Relaxed structures from a DFT study of Os on Rh's site at the 1/2⟨110⟩ 60° dislocation in Rh (Fm-3m)

They can include metastable forms and reference structures, such as a clean host or a free molecule. Learned potentials proposed many of the starting structures, and made any amorphous part.

The defect in the dipole's cell (OsRh629), relaxed in PBEsol with the first 429 atoms held:
630
Lattice="40.6923 0 -0.6684 1.2043 26.2167 0.6924 0 0 8.0214" pbc="T T T"
Rh 19.523 1.009 -0.283
Rh 21.156 3.115 -0.21
Rh 19.806 7.525 -0.113
Rh 23.121 18.385 0.141
Rh 27.5 18.365 0.097
Rh 2.021 7.829 0.24
Rh 25.531 20.588 0.215
Rh 30.449 20.615 0.274
Rh 27.092 22.721 0.34
Rh 22.22 22.829 0.285
Rh 23.88 24.935 0.37
Rh 31.973 22.773 0.484
Rh 35.343 20.712 0.672
Rh 36.815 22.917 0.705
Rh 2.701 1.299 0.774
Rh 40.088 20.876 0.786
Rh 41.566 23.092 0.764
Rh 7.524 1.367 0.937
Rh 4.237 3.482 0.891
Rh 40.325 14.306 0.942
Rh 38.699 18.637 0.91
Rh 17.13 1.117 1.041
Rh 12.33 1.321 1.006
Rh 9.119 3.534 1.036
Rh 37.264 16.377 1.008
Rh 21.91 0.917 1.071
Rh 18.78 3.206 1.115
Rh 13.991 3.427 1.091
Rh 5.761 5.64 1.101
Rh 34.191 18.426 1.138
Rh 20.435 5.313 1.179
Rh 15.682 5.508 1.171
Rh 10.679 5.668 1.161
Rh 17.535 7.624 1.223
Rh 13.092 7.872 1.235
Rh 8.712 7.89 1.279
Rh 19.139 9.757 1.275
Rh 14.644 9.988 1.295
Rh 10.167 10.113 1.344
Rh 20.701 11.896 1.32
Rh 16.198 12.118 1.341
Rh 4.257 7.856 1.431
Rh 5.706 10.07 1.444
Rh 7.198 12.293 1.428
Rh 11.697 12.292 1.371
Rh 22.263 14.033 1.359
Rh 17.765 14.255 1.383
Rh 13.247 14.443 1.402
Rh 8.709 14.504 1.432
Rh 23.808 16.174 1.398
Rh 19.325 16.389 1.43
Rh 14.805 16.59 1.442
Rh 29.72 18.397 1.384
Rh 2.382 25.305 1.436
Rh 2.685 12.212 1.54
Rh 4.172 14.444 1.496
Rh 1.112 16.556 1.548
Rh 5.676 16.668 1.478
Rh 10.244 16.691 1.451
Rh 25.307 18.332 1.461
Rh 20.916 18.511 1.486
Rh 16.405 18.732 1.489
Rh 2.59 18.792 1.498
Rh 7.199 18.879 1.478
Rh 11.812 18.861 1.483
Rh 22.987 20.644 1.546
Rh 18.137 20.854 1.539
Rh 4.077 21.012 1.474
Rh 13.427 21.012 1.526
Rh 8.749 21.069 1.501
Rh 5.6 23.218 1.488
Rh 7.151 25.407 1.544
Rh 1.209 9.975 1.613
Rh 28.017 20.592 1.568
Rh 24.642 22.739 1.644
Rh 19.818 22.943 1.608
Rh 15.054 23.141 1.586
Rh 10.326 23.24 1.551
Rh 11.919 25.398 1.622
Rh 32.883 20.661 1.745
Rh 29.538 22.744 1.726
Rh 26.279 24.889 1.735
Rh 21.478 25.03 1.687
Rh 16.687 25.248 1.658
Rh 34.413 22.821 1.972
Rh 0.304 1.219 2.051
Rh 1.797 3.434 2.077
Rh 37.731 20.793 2.1
Rh 39.194 23.009 2.075
Rh 40.692 25.222 2.07
Rh 5.11 1.342 2.204
Rh 40.986 18.722 2.196
Rh 9.931 1.367 2.315
Rh 6.673 3.512 2.323
Rh 3.327 5.594 2.303
Rh 41.111 12.137 2.288
Rh 39.531 16.474 2.272
Rh 36.434 18.532 2.334
Rh 19.523 1.009 2.391
Rh 14.732 1.227 2.363
Rh 16.392 3.313 2.441
Rh 11.568 3.517 2.406
Rh 21.156 3.115 2.464
Rh 18.073 5.403 2.511
Rh 13.223 5.612 2.504
Rh 8.193 5.663 2.482
Rh 19.806 7.525 2.561
Rh 15.296 7.746 2.563
Rh 10.905 7.923 2.589
Rh 16.886 9.868 2.619
Rh 31.955 18.4 2.62
Rh 6.492 7.859 2.666
Rh 7.936 10.096 2.723
Rh 12.404 10.082 2.652
Rh 18.446 12.002 2.666
Rh 13.949 12.223 2.691
Rh 9.446 12.31 2.731
Rh 20.013 14.139 2.709
Rh 15.511 14.36 2.73
Rh 4.946 12.263 2.812
Rh 6.442 14.485 2.795
Rh 10.978 14.492 2.751
Rh 21.568 16.268 2.755
Rh 17.072 16.499 2.775
Rh 3.393 16.621 2.843
Rh 7.96 16.694 2.798
Rh 12.528 16.655 2.783
Rh 23.121 18.385 2.815
Rh 27.5 18.365 2.771
Rh 18.676 18.633 2.826
Rh 4.893 18.845 2.82
Rh 14.114 18.809 2.823
Rh 9.506 18.885 2.816
Rh 1.739 20.95 2.801
Rh 6.413 21.054 2.822
Rh 3.238 23.165 2.794
Rh 4.764 25.371 2.82
Rh 2.021 7.829 2.913
Rh 3.464 10.04 2.855
Rh 1.901 14.385 2.884
Rh 25.531 20.588 2.889
Rh 30.449 20.615 2.948
Rh 20.527 20.749 2.879
Rh 15.775 20.943 2.871
Rh 11.086 21.055 2.852
Rh 17.43 23.051 2.935
Rh 7.963 23.243 2.859
Rh 12.687 23.206 2.908
Rh 9.538 25.418 2.928
Rh 27.092 22.721 3.014
Rh 22.22 22.829 2.959
Rh 23.88 24.935 3.044
Rh 19.08 25.14 3.009
Rh 14.3 25.339 2.979
Rh 31.973 22.773 3.157
Rh 35.343 20.712 3.346
Rh 2.701 1.299 3.447
Rh 36.815 22.917 3.379
Rh 41.566 23.092 3.438
Rh 40.088 20.876 3.459
Rh 7.524 1.367 3.611
Rh 4.237 3.482 3.565
Rh 40.325 14.306 3.616
Rh 38.699 18.637 3.584
Rh 21.91 0.917 3.744
Rh 17.13 1.117 3.714
Rh 12.33 1.321 3.679
Rh 9.119 3.534 3.71
Rh 37.264 16.377 3.682
Rh 18.78 3.206 3.788
Rh 13.991 3.427 3.765
Rh 15.682 5.508 3.845
Rh 5.761 5.64 3.775
Rh 10.679 5.668 3.835
Rh 34.191 18.426 3.811
Rh 20.435 5.313 3.852
Rh 17.535 7.624 3.897
Rh 13.092 7.872 3.909
Rh 19.139 9.757 3.949
Rh 8.712 7.89 3.953
Rh 14.644 9.988 3.969
Rh 10.167 10.113 4.018
Rh 20.7 11.896 3.994
Rh 16.198 12.118 4.015
Rh 11.697 12.292 4.044
Rh 22.263 14.033 4.033
Rh 4.257 7.856 4.105
Rh 5.706 10.07 4.117
Rh 7.198 12.293 4.102
Rh 17.765 14.255 4.057
Rh 13.247 14.443 4.076
Rh 8.709 14.504 4.106
Rh 23.808 16.174 4.072
Rh 19.325 16.389 4.104
Rh 14.805 16.59 4.116
Rh 10.244 16.691 4.125
Rh 25.307 18.332 4.135
Rh 29.72 18.397 4.058
Rh 4.077 21.012 4.148
Rh 2.382 25.305 4.11
Rh 2.685 12.212 4.213
Rh 4.172 14.444 4.17
Rh 1.112 16.556 4.222
Rh 5.676 16.668 4.152
Rh 20.916 18.511 4.16
Rh 16.405 18.732 4.162
Rh 2.59 18.792 4.172
Rh 7.199 18.879 4.152
Rh 11.812 18.861 4.156
Rh 22.987 20.644 4.22
Rh 28.017 20.592 4.242
Rh 18.137 20.854 4.213
Rh 13.427 21.012 4.2
Rh 8.749 21.069 4.175
Rh 5.6 23.218 4.161
Rh 10.326 23.24 4.225
Rh 7.151 25.407 4.217
Rh 1.209 9.975 4.286
Rh 24.642 22.739 4.318
Rh 19.818 22.943 4.282
Rh 15.054 23.141 4.26
Rh 16.687 25.248 4.332
Rh 11.919 25.398 4.295
Rh 32.883 20.661 4.419
Rh 29.538 22.744 4.4
Rh 26.279 24.889 4.408
Rh 21.478 25.03 4.36
Rh 34.413 22.821 4.646
Rh 0.304 1.219 4.725
Rh 39.194 23.009 4.749
Rh 40.692 25.222 4.744
Rh 1.797 3.434 4.751
Rh 37.731 20.793 4.774
Rh 5.11 1.342 4.877
Rh 39.531 16.474 4.946
Rh 40.986 18.722 4.87
Rh 14.732 1.227 5.036
Rh 9.931 1.367 4.989
Rh 6.672 3.512 4.996
Rh 3.327 5.594 4.977
Rh 41.111 12.137 4.962
Rh 36.434 18.532 5.008
Rh 19.523 1.009 5.065
Rh 21.156 3.115 5.138
Rh 16.392 3.313 5.115
Rh 11.568 3.517 5.079
Rh 18.073 5.403 5.184
Rh 13.223 5.612 5.177
Rh 8.193 5.663 5.156
Rh 19.806 7.525 5.234
Rh 15.296 7.746 5.237
Rh 6.492 7.859 5.34
Rh 10.905 7.923 5.263
Rh 16.886 9.868 5.293
Rh 12.404 10.082 5.325
Rh 18.446 12.002 5.34
Rh 31.955 18.4 5.294
Rh 7.936 10.096 5.397
Rh 13.949 12.223 5.365
Rh 9.446 12.31 5.404
Rh 20.013 14.139 5.382
Rh 15.511 14.36 5.403
Rh 10.978 14.492 5.425
Rh 21.568 16.268 5.429
Rh 17.072 16.499 5.448
Rh 27.5 18.365 5.445
Rh 3.464 10.04 5.529
Rh 4.946 12.263 5.486
Rh 6.442 14.485 5.469
Rh 3.393 16.621 5.517
Rh 7.96 16.694 5.472
Rh 12.528 16.655 5.456
Rh 23.121 18.385 5.488
Rh 18.676 18.633 5.5
Rh 4.893 18.845 5.494
Rh 14.114 18.809 5.497
Rh 9.506 18.885 5.49
Rh 1.739 20.95 5.475
Rh 15.775 20.943 5.544
Rh 6.413 21.054 5.496
Rh 11.086 21.055 5.526
Rh 3.238 23.165 5.468
Rh 7.963 23.243 5.533
Rh 4.764 25.371 5.494
Rh 2.021 7.829 5.587
Rh 1.901 14.385 5.557
Rh 25.531 20.588 5.563
Rh 30.449 20.615 5.622
Rh 20.527 20.749 5.552
Rh 22.22 22.829 5.633
Rh 17.43 23.051 5.608
Rh 12.687 23.206 5.582
Rh 9.538 25.418 5.602
Rh 27.091 22.721 5.688
Rh 23.88 24.935 5.718
Rh 19.08 25.14 5.682
Rh 14.3 25.339 5.653
Rh 31.973 22.773 5.831
Rh 35.343 20.712 6.02
Rh 2.701 1.299 6.121
Rh 40.088 20.876 6.133
Rh 36.815 22.917 6.052
Rh 41.566 23.092 6.112
Rh 4.237 3.482 6.239
Rh 7.524 1.367 6.284
Rh 40.325 14.306 6.29
Rh 38.699 18.637 6.258
Rh 21.91 0.917 6.418
Rh 17.13 1.117 6.388
Rh 12.33 1.321 6.353
Rh 13.991 3.427 6.438
Rh 9.119 3.534 6.383
Rh 5.761 5.64 6.449
Rh 37.264 16.377 6.356
Rh 18.78 3.206 6.462
Rh 20.435 5.313 6.526
Rh 15.682 5.508 6.518
Rh 10.679 5.668 6.509
Rh 34.191 18.426 6.485
Rh 17.535 7.624 6.571
Rh 8.712 7.89 6.627
Rh 13.092 7.872 6.583
Rh 19.139 9.757 6.622
Rh 14.644 9.988 6.643
Rh 10.167 10.113 6.691
Rh 20.701 11.896 6.667
Rh 16.198 12.118 6.689
Rh 11.697 12.292 6.718
Rh 22.263 14.033 6.706
Rh 17.765 14.255 6.731
Rh 23.808 16.174 6.746
Rh 29.72 18.397 6.731
Rh 4.257 7.856 6.778
Rh 5.706 10.071 6.791
Rh 7.198 12.293 6.775
Rh 4.172 14.444 6.843
Rh 13.247 14.443 6.75
Rh 8.709 14.504 6.78
Rh 19.325 16.389 6.778
Rh 14.805 16.59 6.79
Rh 5.676 16.668 6.826
Rh 10.244 16.691 6.799
Rh 25.307 18.332 6.808
Rh 20.916 18.511 6.834
Rh 16.405 18.732 6.836
Rh 2.59 18.792 6.846
Rh 7.199 18.879 6.826
Rh 11.812 18.861 6.83
Rh 4.077 21.012 6.821
Rh 8.749 21.069 6.848
Rh 5.6 23.218 6.835
Rh 2.382 25.305 6.784
Rh 2.685 12.212 6.887
Rh 1.112 16.556 6.895
Rh 22.987 20.644 6.893
Rh 28.017 20.592 6.915
Rh 18.137 20.854 6.886
Rh 13.427 21.012 6.874
Rh 15.054 23.141 6.934
Rh 10.326 23.24 6.898
Rh 7.151 25.407 6.891
Rh 1.209 9.975 6.96
Rh 24.642 22.739 6.991
Rh 19.818 22.943 6.956
Rh 21.478 25.03 7.035
Rh 16.687 25.248 7.006
Rh 11.919 25.398 6.969
Rh 32.883 20.661 7.092
Rh 29.538 22.743 7.074
Rh 26.279 24.889 7.082
Rh 34.413 22.821 7.319
Rh 0.304 1.219 7.398
Rh 1.797 3.434 7.424
Rh 37.731 20.793 7.447
Rh 39.194 23.009 7.422
Rh 40.692 25.222 7.417
Rh 40.986 18.722 7.544
Rh 5.11 1.342 7.551
Rh 41.111 12.137 7.635
Rh 39.531 16.474 7.62
Rh 14.732 1.227 7.71
Rh 9.931 1.367 7.662
Rh 6.672 3.512 7.67
Rh 3.327 5.594 7.651
Rh 36.434 18.532 7.681
Rh 16.392 3.313 7.788
Rh 11.568 3.517 7.753
Rh 8.193 5.663 7.829
Rh 18.073 5.403 7.858
Rh 13.223 5.612 7.851
Rh 15.296 7.746 7.911
Rh 10.905 7.924 7.936
Rh 6.492 7.859 8.014
Rh 16.886 9.868 7.967
Rh 12.404 10.082 7.999
Rh 18.446 12.002 8.014
Rh 13.949 12.223 8.038
Rh 31.955 18.4 7.967
Rh 7.936 10.096 8.07
Rh 9.446 12.31 8.078
Rh 20.013 14.139 8.057
Rh 15.511 14.36 8.078
Rh 6.442 14.485 8.143
Rh 10.978 14.492 8.1
Rh 21.568 16.268 8.102
Rh 17.072 16.499 8.123
Rh 7.96 16.694 8.146
Rh 12.528 16.655 8.131
Rh 1.739 20.95 8.149
Rh 3.238 23.165 8.142
Rh 3.464 10.04 8.202
Rh 4.946 12.263 8.16
Rh 1.901 14.385 8.232
Rh 3.393 16.621 8.191
Rh 18.676 18.633 8.174
Rh 4.893 18.845 8.168
Rh 14.114 18.809 8.171
Rh 9.506 18.885 8.164
Rh 20.527 20.749 8.227
Rh 15.775 20.943 8.219
Rh 6.413 21.054 8.171
Rh 11.086 21.055 8.2
Rh 7.963 23.243 8.207
Rh 4.764 25.371 8.168
Rh 17.43 23.051 8.283
Rh 12.687 23.206 8.256
Rh 14.3 25.339 8.327
Rh 9.538 25.418 8.276
Rh 19.08 25.14 8.357
Rh 39.64 9.878 -0.299
Rh 29.059 0.848 -0.168
Rh 24.29 0.858 -0.246
Rh 25.885 3.016 -0.176
Rh 22.783 5.244 -0.15
Rh 38.205 7.618 -0.201
Rh 35.097 9.698 -0.17
Rh 36.58 11.948 -0.234
Rh 33.526 14.042 -0.163
Rh 33.828 0.949 -0.06
Rh 30.61 3.039 -0.111
Rh 35.335 3.163 -0.058
Rh 27.463 5.188 -0.124
Rh 32.129 5.256 -0.091
Rh 36.814 5.38 -0.079
Rh 24.398 7.395 -0.106
Rh 29.024 7.377 -0.095
Rh 33.608 7.462 -0.113
Rh 25.967 9.563 -0.076
Rh 30.537 9.573 -0.096
Rh 21.406 9.666 -0.066
Rh 27.503 11.751 -0.057
Rh 32.038 11.807 -0.118
Rh 29.014 13.962 -0.05
Rh 38.601 1.124 0.006
Rh 40.088 3.337 0.003
Rh 22.964 11.813 -0.027
Rh 24.514 13.964 0.006
Rh 26.045 16.142 0.033
Rh 28.686 24.888 0.438
Rh 33.509 24.955 0.602
Rh 0.867 5.543 0.702
Rh 38.302 25.131 0.701
Rh 40.47 7.723 1.048
Rh 38.845 12.043 1.031
Rh 26.67 0.835 1.12
Rh 23.523 3.05 1.141
Rh 37.372 9.78 1.109
Rh 35.794 14.12 1.095
Rh 31.446 0.886 1.229
Rh 28.241 3.006 1.189
Rh 25.125 5.202 1.197
Rh 29.809 5.216 1.227
Rh 34.48 5.3 1.249
Rh 22.096 7.447 1.226
Rh 26.706 7.371 1.234
Os 31.318 7.409 1.229
Rh 35.917 7.533 1.185
Rh 32.81 9.618 1.208
Rh 34.314 11.878 1.166
Rh 31.266 13.99 1.238
Rh 32.747 16.214 1.195
Rh 36.212 1.033 1.311
Rh 32.971 3.092 1.255
Rh 37.708 3.246 1.306
Rh 39.173 5.462 1.281
Rh 23.683 9.601 1.267
Rh 28.244 9.566 1.252
Rh 25.234 11.763 1.298
Rh 29.769 11.769 1.255
Rh 26.765 13.945 1.32
Rh 28.275 16.16 1.327
Rh 31.099 24.913 1.846
Rh 35.906 25.035 1.999
Rh 24.29 0.858 2.428
Rh 39.64 9.878 2.373
Rh 36.58 11.948 2.44
Rh 38.059 14.211 2.351
Rh 35.003 16.28 2.438
Rh 29.059 0.848 2.505
Rh 25.885 3.016 2.498
Rh 22.783 5.244 2.523
Rh 27.463 5.188 2.548
Rh 33.609 7.462 2.545
Rh 38.205 7.617 2.471
Rh 35.097 9.699 2.501
Rh 33.526 14.042 2.511
Rh 33.828 0.949 2.612
Rh 30.61 3.039 2.561
Rh 35.335 3.163 2.617
Rh 32.129 5.256 2.567
Rh 36.815 5.38 2.596
Rh 24.398 7.395 2.566
Rh 29.024 7.377 2.563
Rh 25.967 9.563 2.599
Rh 30.538 9.573 2.563
Rh 21.406 9.667 2.607
Rh 22.964 11.813 2.647
Rh 27.503 11.75 2.618
Rh 32.038 11.808 2.553
Rh 29.014 13.962 2.622
Rh 30.506 16.185 2.606
Rh 38.601 1.124 2.68
Rh 40.089 3.337 2.676
Rh 24.514 13.964 2.679
Rh 26.045 16.142 2.706
Rh 28.686 24.888 3.112
Rh 33.509 24.955 3.275
Rh 0.868 5.543 3.376
Rh 38.302 25.131 3.375
Rh 40.469 7.723 3.723
Rh 38.846 12.043 3.705
Rh 26.673 0.838 3.795
Rh 23.522 3.05 3.815
Rh 37.373 9.78 3.783
Rh 34.31 11.869 3.839
Rh 35.793 14.117 3.768
Rh 31.446 0.884 3.903
Rh 28.247 3.013 3.862
Rh 32.975 3.084 3.933
Rh 25.124 5.201 3.871
Rh 29.795 5.198 3.907
Rh 34.469 5.305 3.923
Rh 22.097 7.447 3.9
Rh 26.698 7.371 3.912
Rh 31.318 7.409 3.879
Rh 35.924 7.532 3.863
Rh 23.683 9.601 3.94
Rh 28.252 9.561 3.926
Rh 32.82 9.638 3.887
Rh 29.767 11.777 3.933
Rh 31.266 13.992 3.912
Rh 32.747 16.215 3.869
Rh 36.212 1.033 3.985
Rh 37.709 3.246 3.979
Rh 39.173 5.461 3.954
Rh 25.233 11.764 3.972
Rh 26.765 13.945 3.993
Rh 28.276 16.159 4.001
Rh 31.099 24.913 4.519
Rh 35.905 25.036 4.673
Rh 39.641 9.879 5.048
Rh 38.058 14.211 5.025
Rh 24.291 0.858 5.101
Rh 38.209 7.617 5.145
Rh 36.58 11.949 5.114
Rh 35.003 16.279 5.112
Rh 29.059 0.848 5.179
Rh 25.884 3.016 5.172
Rh 30.613 3.038 5.236
Rh 22.782 5.243 5.197
Rh 27.461 5.189 5.222
Rh 32.133 5.245 5.249
Rh 24.393 7.395 5.241
Rh 29.014 7.377 5.245
Rh 33.618 7.463 5.227
Rh 30.535 9.585 5.245
Rh 35.099 9.696 5.176
Rh 32.037 11.81 5.228
Rh 33.526 14.043 5.185
Rh 33.831 0.945 5.287
Rh 35.337 3.163 5.291
Rh 36.816 5.378 5.269
Rh 25.966 9.565 5.272
Rh 21.405 9.667 5.281
Rh 22.964 11.813 5.321
Rh 27.502 11.751 5.291
Rh 29.013 13.968 5.297
Rh 30.507 16.186 5.28
Rh 38.601 1.124 5.354
Rh 40.088 3.338 5.35
Rh 24.514 13.964 5.353
Rh 26.044 16.142 5.38
Rh 28.685 24.888 5.786
Rh 33.508 24.954 5.949
Rh 38.303 25.13 6.048
Rh 0.869 5.543 6.051
Rh 40.47 7.723 6.396
Rh 38.846 12.043 6.378
Rh 35.792 14.117 6.443
Rh 26.673 0.838 6.469
Rh 23.522 3.05 6.489
Rh 28.247 3.013 6.539
Rh 25.124 5.201 6.545
Rh 35.925 7.533 6.528
Rh 32.82 9.638 6.549
Rh 37.374 9.78 6.457
Rh 34.31 11.87 6.515
Rh 32.747 16.215 6.543
Rh 31.446 0.884 6.576
Rh 32.975 3.084 6.598
Rh 29.794 5.197 6.568
Rh 34.47 5.306 6.595
Rh 39.173 5.462 6.629
Rh 22.097 7.447 6.573
Rh 26.698 7.371 6.577
Rh 31.317 7.409 6.602
Rh 23.683 9.601 6.615
Rh 28.252 9.561 6.598
Rh 25.233 11.764 6.646
Rh 29.767 11.777 6.599
Rh 31.266 13.991 6.586
Rh 36.212 1.033 6.659
Rh 37.709 3.246 6.653
Rh 26.765 13.945 6.668
Rh 28.275 16.159 6.675
Rh 31.099 24.912 7.193
Rh 35.905 25.035 7.345
Rh 38.059 14.211 7.699
Rh 35.003 16.28 7.785
Rh 30.506 16.184 7.955

The defect in the perfect supercell (OsRh242), relaxed in PBEsol with the first 39 atoms held:
243
Lattice="20.8401 0 1.3369 11.5778 19.6482 1.3369 0 0 8.0214" pbc="T T T"
Rh 6.947 6.549 1.337
Rh 8.49 8.733 1.337
Rh 7.719 4.366 2.674
Rh 9.262 6.549 2.674
Rh 6.175 8.733 2.674
Rh 10.806 8.733 2.674
Rh 24.699 8.733 2.674
Rh 16.981 10.916 2.674
Rh 21.612 10.916 2.674
Rh 18.525 13.099 2.674
Rh 20.068 15.282 2.674
Rh 6.947 6.549 4.011
Rh 8.49 8.733 4.011
Rh 19.296 10.916 4.011
Rh 20.84 13.099 4.011
Rh 7.719 4.366 5.348
Rh 9.262 6.549 5.348
Rh 6.175 8.733 5.348
Rh 10.806 8.733 5.348
Rh 24.699 8.733 5.348
Rh 16.981 10.916 5.348
Rh 21.612 10.916 5.348
Rh 18.525 13.099 5.348
Rh 20.068 15.282 5.348
Rh 6.947 6.549 6.685
Rh 8.49 8.733 6.685
Rh 19.296 10.916 6.685
Rh 20.84 13.099 6.685
Rh 7.719 4.366 8.021
Rh 9.262 6.549 8.021
Rh 6.175 8.733 8.021
Rh 10.806 8.733 8.021
Rh 24.699 8.733 8.021
Rh 16.981 10.916 8.021
Rh 21.612 10.916 8.021
Rh 18.525 13.099 8.021
Rh 20.068 15.282 8.021
Rh 19.296 10.916 9.358
Rh 20.84 13.099 9.358
Rh 2.322 0.001 1.342
Rh 6.946 0 1.338
Rh 11.577 0 1.337
Rh 16.222 0.001 1.329
Rh 3.86 2.183 1.337
Rh 8.491 2.183 1.337
Rh 13.122 2.182 1.338
Rh 17.756 2.171 1.33
Rh 5.404 4.367 1.337
Rh 10.034 4.367 1.337
Rh 14.667 4.366 1.338
Rh 11.578 6.55 1.337
Rh 16.209 6.55 1.337
Rh 13.122 8.733 1.337
Rh 10.034 10.916 1.337
Rh 14.665 10.916 1.337
Rh 11.578 13.099 1.337
Rh 13.12 15.283 1.338
Rh 18.525 0.002 2.649
Rh 4.637 0 2.674
Rh 9.263 0 2.674
Rh 13.886 0.001 2.679
Rh 1.544 2.182 2.674
Rh 6.176 2.185 2.674
Rh 10.806 2.184 2.674
Rh 15.439 2.183 2.675
Rh 20.071 2.188 2.68
Rh 3.088 4.367 2.674
Rh 12.35 4.367 2.674
Rh 16.978 4.374 2.679
Rh 21.612 4.366 2.673
Rh 4.631 6.55 2.674
Rh 18.524 6.55 2.674
Rh 23.155 6.55 2.674
Rh 13.893 6.55 2.674
Rh 15.437 8.733 2.674
Rh 20.068 8.734 2.674
Rh 7.719 10.916 2.674
Rh 12.349 10.917 2.674
Rh 26.243 10.915 2.674
Rh 9.262 13.099 2.674
Rh 13.894 13.099 2.673
Rh 23.155 13.099 2.675
Rh 27.787 13.1 2.674
Rh 10.808 15.276 2.678
Rh 15.438 15.282 2.674
Rh 24.699 15.283 2.675
Rh 29.331 15.285 2.674
Rh 12.348 17.467 2.675
Rh 16.981 17.465 2.674
Rh 21.612 17.465 2.674
Rh 26.245 17.467 2.674
Rh 30.87 17.479 2.667
Rh 2.323 0.001 4.007
Rh 6.947 0.001 4.011
Rh 11.572 0.001 4.011
Rh 16.211 0.002 4.011
Rh 20.838 0.001 4.012
Rh 3.859 2.184 4.011
Rh 8.49 2.184 4.011
Rh 13.122 2.184 4.011
Rh 17.752 2.182 4.011
Rh 5.404 4.367 4.011
Rh 10.034 4.367 4.011
Rh 14.665 4.367 4.011
Rh 19.294 4.366 4.011
Rh 11.577 6.55 4.011
Rh 16.207 6.555 4.011
Rh 20.84 6.551 4.011
Rh 13.121 8.734 4.011
Rh 17.754 8.734 4.011
Rh 22.384 8.733 4.011
Rh 10.033 10.915 4.011
Rh 14.666 10.915 4.011
Rh 23.927 10.916 4.011
Rh 11.58 13.095 4.011
Rh 16.209 13.099 4.011
Rh 25.471 13.1 4.011
Rh 13.122 15.283 4.011
Rh 17.753 15.282 4.011
Rh 22.383 15.282 4.011
Rh 27.015 15.283 4.01
Rh 14.665 17.465 4.011
Rh 19.297 17.465 4.011
Rh 23.928 17.465 4.011
Rh 28.555 17.463 4.018
Rh 4.632 0.001 5.349
Rh 9.263 0 5.348
Rh 13.887 0.001 5.344
Rh 1.542 2.183 5.349
Rh 6.175 2.184 5.348
Rh 10.806 2.184 5.348
Rh 15.439 2.183 5.348
Rh 20.071 2.188 5.341
Rh 3.088 4.367 5.348
Rh 12.35 4.367 5.348
Rh 16.979 4.374 5.344
Rh 21.612 4.367 5.349
Rh 23.156 6.55 5.348
Rh 4.632 6.55 5.348
Rh 13.893 6.55 5.349
Rh 18.525 6.55 5.348
Rh 15.437 8.732 5.348
Rh 20.068 8.733 5.348
Rh 7.719 10.916 5.348
Rh 12.349 10.917 5.348
Rh 26.243 10.916 5.348
Rh 9.263 13.1 5.348
Rh 13.894 13.099 5.348
Rh 23.156 13.099 5.348
Rh 27.787 13.099 5.348
Rh 10.809 15.276 5.343
Rh 15.437 15.282 5.348
Rh 24.699 15.282 5.348
Rh 29.333 15.284 5.348
Rh 12.348 17.468 5.347
Rh 16.981 17.465 5.348
Rh 21.611 17.464 5.348
Rh 26.243 17.468 5.348
Rh 30.874 17.469 5.348
Rh 18.524 0.001 5.374
Rh 2.314 0.001 6.685
Rh 6.947 0 6.685
Rh 11.578 0 6.686
Rh 16.221 0.001 6.692
Rh 20.827 0.001 6.693
Rh 3.858 2.183 6.685
Rh 8.491 2.183 6.685
Rh 13.123 2.182 6.684
Rh 17.757 2.172 6.692
Rh 5.403 4.367 6.685
Rh 10.034 4.366 6.685
Rh 14.667 4.366 6.684
Rh 19.296 4.365 6.686
Rh 11.578 6.55 6.685
Rh 16.209 6.55 6.686
Rh 20.84 6.55 6.685
Rh 13.122 8.733 6.685
Rh 17.753 8.733 6.685
Rh 22.384 8.734 6.684
Rh 10.034 10.916 6.685
Rh 14.665 10.916 6.685
Rh 23.927 10.916 6.685
Rh 11.578 13.099 6.685
Rh 16.209 13.099 6.685
Rh 25.472 13.099 6.685
Rh 13.12 15.283 6.684
Rh 17.753 15.282 6.685
Rh 22.384 15.282 6.685
Rh 27.015 15.283 6.686
Rh 14.665 17.467 6.684
Rh 19.296 17.466 6.685
Rh 23.927 17.466 6.685
Rh 28.556 17.462 6.679
Rh 4.631 0.001 8.021
Rh 9.262 0 8.022
Rh 13.895 0.001 8.022
Os 18.525 0.001 8.022
Rh 1.542 2.183 8.021
Rh 6.175 2.184 8.021
Rh 10.806 2.183 8.022
Rh 15.43 2.189 8.022
Rh 20.058 2.17 8.021
Rh 3.088 4.367 8.022
Rh 12.35 4.366 8.022
Rh 16.982 4.366 8.022
Rh 21.617 4.374 8.022
Rh 13.893 6.549 8.022
Rh 18.524 6.549 8.022
Rh 4.632 6.55 8.022
Rh 23.158 6.553 8.022
Rh 15.437 8.733 8.022
Rh 20.068 8.733 8.022
Rh 7.719 10.916 8.022
Rh 12.35 10.916 8.021
Rh 26.243 10.916 8.021
Rh 9.263 13.101 8.022
Rh 13.894 13.1 8.022
Rh 23.155 13.099 8.021
Rh 27.788 13.1 8.022
Rh 10.805 15.284 8.022
Rh 15.437 15.283 8.022
Rh 24.699 15.283 8.022
Rh 29.331 15.285 8.023
Rh 12.357 17.461 8.022
Rh 16.981 17.465 8.022
Rh 21.612 17.465 8.022
Rh 26.244 17.467 8.023
Rh 30.871 17.479 8.029
Rh 20.828 0.001 9.351
Rh 19.296 4.365 9.358
Rh 20.839 6.55 9.359
Rh 17.753 8.733 9.358
Rh 22.384 8.734 9.359
Rh 23.928 10.917 9.358
Rh 16.209 13.099 9.358
Rh 25.47 13.097 9.359
Rh 17.753 15.282 9.358
Rh 22.384 15.282 9.359
Rh 27.01 15.275 9.359
Rh 14.664 17.467 9.36
Rh 19.297 17.465 9.359
Rh 23.929 17.466 9.359
Rh 28.568 17.48 9.359
